Relaxed structures: P63/mmc Re(10-10) on P21/c La2Si2O7(001)

4 cells of Re(10-10) on 1 of La2Si2O7(001), with [1-210] along [100]; the film is strained by −1.4% and −1.7% in the plane and +1.2% along its normal. The learned potential PET-MAD placed the film on the substrate, for up to three pairs of terminations. DFT then relaxed up to 6 Å on each side of the interface, with the rest of the substrate held and the rest of the film rigid, and the same atoms of each slab alone.

The interface (La12O42Re40Si12), relaxed in r2SCAN+rVV10:
106
Lattice="5.4243 0 0 0 8.7458 0 0 0 46.08" pbc="T T F"
O 3.498 3.251 7.099
La 1.684 2.153 7.637
O 0.544 3.92 7.722
Si 4.408 4.219 8.041
O 4.05 5.777 8.077
O 1.246 6.981 9.247
O 0.098 1.232 9.31
La 4.316 7.543 9.334
O 2.94 1.236 9.544
O 4.152 3.617 9.586
Si 4.285 2.062 10.011
Si 1.471 6.635 10.79
O 1.414 5.079 11.261
O 2.853 7.35 11.294
O 0.222 7.448 11.515
La 1.464 0.928 11.559
O 4.529 1.913 11.596
O 1.965 2.873 12.688
Si 1.575 4.435 12.752
La 4.201 7.076 13.439
O 0.219 4.668 13.632
O 2.808 5.109 13.566
O 2.728 0.295 13.729
O 0.138 0.736 13.795
La 4.169 2.703 13.922
Si 1.371 0.062 14.609
O 0.981 7.246 14.673
O 3.78 6.428 15.738
La 1.494 5.317 15.793
O 2.77 3.097 15.929
O 1.542 0.685 16.103
O 0.181 3.019 16.185
Si 1.545 2.225 16.609
Si 4.066 6.52 17.32
O 0.006 5.727 17.745
O 4.07 8.061 17.827
O 2.841 5.648 18.001
La 4.117 3.428 18.136
O 1.832 2.318 18.192
O 4.63 1.5 19.256
Si 4.24 8.684 19.32
La 1.442 6.043 20.007
O 0.049 8.01 20.134
O 2.884 8.451 20.201
O 5.393 4.078 20.297
O 2.803 3.637 20.363
La 1.41 1.67 20.491
Si 4.039 4.287 21.201
O 3.675 5.855 21.286
O 1.103 6.806 22.294
La 4.149 7.848 22.323
O 5.388 1.295 22.432
O 2.752 1.38 22.654
O 4.186 3.651 22.703
Si 4.137 2.087 23.169
Si 1.334 6.724 23.875
O 1.349 5.202 24.41
O 2.672 7.534 24.353
O 0.104 7.595 24.529
La 1.308 1.167 24.695
O 4.337 1.732 24.716
O 1.483 3.005 25.826
Si 1.368 4.569 25.918
La 4.06 7.077 26.298
O 0.044 5.17 26.687
O 2.641 5.25 26.704
Re 2.699 0.587 28.735
Re 5.42 0.589 28.74
Re 2.702 4.967 28.723
Re 5.418 4.96 28.716
Re 1.348 2.779 29.524
Re 4.058 2.792 29.532
Re 1.345 7.181 29.535
Re 4.06 7.161 29.572
Re 1.348 0.589 31.094
Re 4.059 0.595 31.1
Re 1.348 4.969 31.082
Re 4.061 4.963 31.114
Re 2.7 2.784 31.918
Re 5.42 2.784 31.917
Re 2.7 7.159 31.928
Re 5.42 7.161 31.929
Re 2.704 0.599 33.515
Re 5.415 0.6 33.515
Re 2.704 4.966 33.504
Re 5.416 4.967 33.505
Re 1.348 2.784 34.331
Re 4.06 2.784 34.331
Re 1.348 7.157 34.331
Re 4.06 7.157 34.331
Re 1.347 0.596 35.944
Re 4.059 0.596 35.944
Re 1.347 4.969 35.944
Re 4.059 4.969 35.944
Re 2.703 2.783 36.777
Re 5.415 2.783 36.777
Re 2.703 7.156 36.777
Re 5.415 7.156 36.777
Re 2.703 0.595 38.364
Re 5.415 0.595 38.364
Re 2.703 4.968 38.364
Re 5.415 4.968 38.364
Re 1.349 2.781 39.038
Re 4.061 2.781 39.038
Re 1.349 7.154 39.038
Re 4.061 7.154 39.038

The strained slab of P63/mmc Re(10-10) alone (Re40), relaxed in r2SCAN+rVV10:
40
Lattice="5.4243 0 0 0 8.7458 0 0 0 24" pbc="T T F"
Re 2.707 0.609 6.878
Re 5.419 0.609 6.878
Re 2.707 4.982 6.878
Re 5.419 4.982 6.878
Re 1.349 2.796 7.569
Re 4.061 2.796 7.569
Re 1.349 7.169 7.569
Re 4.061 7.169 7.569
Re 1.35 0.609 9.162
Re 4.062 0.609 9.162
Re 1.35 4.982 9.162
Re 4.062 4.982 9.162
Re 2.706 2.796 9.977
Re 5.418 2.796 9.977
Re 2.706 7.169 9.977
Re 5.418 7.169 9.977
Re 2.706 0.609 11.585
Re 5.418 0.609 11.585
Re 2.706 4.982 11.585
Re 5.418 4.982 11.585
Re 1.35 2.796 12.398
Re 4.062 2.796 12.398
Re 1.35 7.169 12.398
Re 4.062 7.169 12.398
Re 1.349 0.608 14.01
Re 4.061 0.608 14.01
Re 1.349 4.98 14.01
Re 4.061 4.98 14.01
Re 2.705 2.794 14.844
Re 5.417 2.794 14.844
Re 2.705 7.167 14.844
Re 5.417 7.167 14.844
Re 2.705 0.607 16.43
Re 5.417 0.607 16.43
Re 2.705 4.98 16.43
Re 5.417 4.98 16.43
Re 1.351 2.793 17.104
Re 4.063 2.793 17.104
Re 1.351 7.166 17.104
Re 4.063 7.166 17.104

The interface (La12O42Re40Si12), relaxed in r2SCAN+rVV10:
106
Lattice="5.4243 0 0 0 8.7458 0 0 0 46.08" pbc="T T F"
O 5.419 4.089 6.844
O 2.74 3.845 7.013
La 1.495 5.597 7.094
Si 4.106 4.247 7.743
O 3.914 5.895 7.979
O 1.218 6.728 9.141
O 4.29 3.49 9.176
O 0.071 1.001 9.431
La 4.183 7.782 9.377
O 3.008 1.152 9.764
Si 4.346 2.062 9.948
Si 1.401 6.577 10.747
O 1.389 5.036 11.22
O 2.753 7.328 11.238
O 0.139 7.409 11.383
La 1.412 0.993 11.491
O 4.686 2.287 11.524
O 1.965 2.873 12.662
Si 1.575 4.435 12.725
La 4.201 7.076 13.412
O 2.808 5.109 13.54
O 0.219 4.668 13.606
O 2.728 0.295 13.703
O 0.138 0.736 13.769
La 4.169 2.703 13.896
Si 1.371 0.062 14.583
O 0.981 7.246 14.647
O 3.78 6.428 15.711
La 1.494 5.317 15.767
O 2.77 3.097 15.902
O 1.542 0.685 16.076
O 0.181 3.019 16.159
Si 1.545 2.225 16.583
Si 4.066 6.52 17.294
O 0.006 5.727 17.718
O 4.07 8.061 17.8
O 2.841 5.648 17.975
La 4.117 3.428 18.11
O 1.832 2.318 18.166
O 4.63 1.5 19.23
Si 4.24 8.684 19.294
La 1.442 6.043 19.981
O 0.049 8.01 20.108
O 2.884 8.451 20.174
O 2.803 3.637 20.337
O 5.393 4.078 20.271
La 1.41 1.67 20.464
Si 4.036 4.322 21.146
O 3.629 5.873 21.198
O 0.925 6.489 22.316
La 4.187 7.788 22.339
O 0.022 1.335 22.499
O 2.799 1.425 22.63
O 4.205 3.713 22.667
Si 4.168 2.154 23.1
Si 1.267 6.757 23.869
O 2.597 7.66 24.086
O 0.102 7.766 24.41
La 1.408 0.96 24.581
O 4.299 1.939 24.709
O 1.367 5.351 24.669
O 1.583 3.047 25.869
Si 1.447 4.652 26.106
La 4.091 3.094 26.678
O 0.107 4.971 26.977
O 2.762 5.086 26.969
Re 0.079 5.327 28.992
Re 2.78 5.355 28.989
Re 0.079 0.948 29.057
Re 2.778 0.934 29.057
Re 1.437 3.112 29.835
Re 1.429 7.503 29.816
Re 4.146 7.494 29.832
Re 4.145 3.132 29.877
Re 1.431 0.955 31.409
Re 4.141 0.953 31.396
Re 1.429 5.326 31.372
Re 4.141 5.328 31.392
Re 0.079 3.135 32.228
Re 2.782 3.135 32.23
Re 0.077 7.511 32.222
Re 2.783 7.511 32.218
Re 0.073 0.95 33.816
Re 2.786 0.948 33.816
Re 0.073 5.325 33.798
Re 2.786 5.326 33.798
Re 1.43 3.139 34.633
Re 4.142 3.139 34.633
Re 1.43 7.512 34.633
Re 4.142 7.512 34.633
Re 1.429 0.95 36.245
Re 4.141 0.95 36.245
Re 1.429 5.323 36.245
Re 4.141 5.323 36.245
Re 0.073 3.137 37.078
Re 2.785 3.137 37.078
Re 0.073 7.51 37.078
Re 2.785 7.51 37.078
Re 0.073 0.95 38.665
Re 2.785 0.95 38.665
Re 0.073 5.322 38.665
Re 2.785 5.322 38.665
Re 1.431 3.136 39.339
Re 4.143 3.136 39.339
Re 1.431 7.508 39.339
Re 4.143 7.508 39.339
